Relaxed structures: ZrS2 on MoTeS

In the stack, the two sheets are strained by up to about 3% to share a cell.

The stack (Mo9S23Te9Zr7), relaxed in r2SCAN+rVV10:
48
Lattice="9.8977 0 0 -4.9489 8.5717 0 0 0 23.5322" pbc="T T F"
Te 0 1.904 6.978
Te 3.3 1.905 6.978
Te 6.598 1.905 6.978
Te -1.65 4.762 6.977
Te 1.65 4.762 6.976
Te 4.949 4.762 6.978
Te -3.3 7.619 6.979
Te 0 7.62 6.977
Te 3.299 7.62 6.978
Mo 0 -0.001 8.894
Mo 3.297 0.001 8.893
Mo 6.597 0 8.893
Mo -1.649 2.854 8.891
Mo 1.652 2.858 8.891
Mo 4.95 2.858 8.893
Mo -3.3 5.714 8.893
Mo -0.002 5.715 8.889
Mo 3.301 5.717 8.892
S 0.007 1.906 10.377
S 3.302 1.908 10.382
S 6.6 1.903 10.383
S -1.649 4.756 10.37
S 1.649 4.767 10.368
S 4.948 4.762 10.383
S -3.299 7.616 10.384
S -0.006 7.618 10.375
S 3.296 7.622 10.382
S 2.43 0.577 13.675
S 8.79 1.803 13.68
S 5.257 3.027 13.673
S 1.724 4.248 13.686
S -1.812 5.482 13.684
S 4.553 6.7 13.672
S 1.022 7.926 13.68
Zr 0.309 0.17 15.088
Zr 6.672 1.394 15.088
Zr 3.14 2.619 15.087
Zr -0.396 3.842 15.092
Zr 5.966 5.068 15.087
Zr 2.431 6.293 15.088
Zr -1.106 7.518 15.089
S 4.551 0.988 16.507
S 1.015 2.209 16.506
S 7.381 3.433 16.506
S 3.846 4.66 16.506
S 0.311 5.886 16.505
S -3.226 7.109 16.506
S 3.14 8.334 16.507
